Relaxed crystal structures

MnMoO4 (I41/a), relaxed in r2SCAN:
{"group": "I4_1/a", "origin": 2, "cell": {"a": 4.997, "c": 10.868}, "sites": [["Mo", "4a", 0, 0.25, 0.125], ["Mn", "4b", 0, 0.25, 0.625], ["O", "16f", 0.171, 0.9981, 0.2114]]}

MnMoO4 (I41/a), relaxed in HSE06:
{"group": "I4_1/a", "origin": 2, "cell": {"a": 5.018, "c": 10.999}, "sites": [["Mo", "4a", 0, 0.25, 0.125], ["Mn", "4b", 0, 0.25, 0.625], ["O", "16f", 0.1654, 0.0003, 0.2099]]}
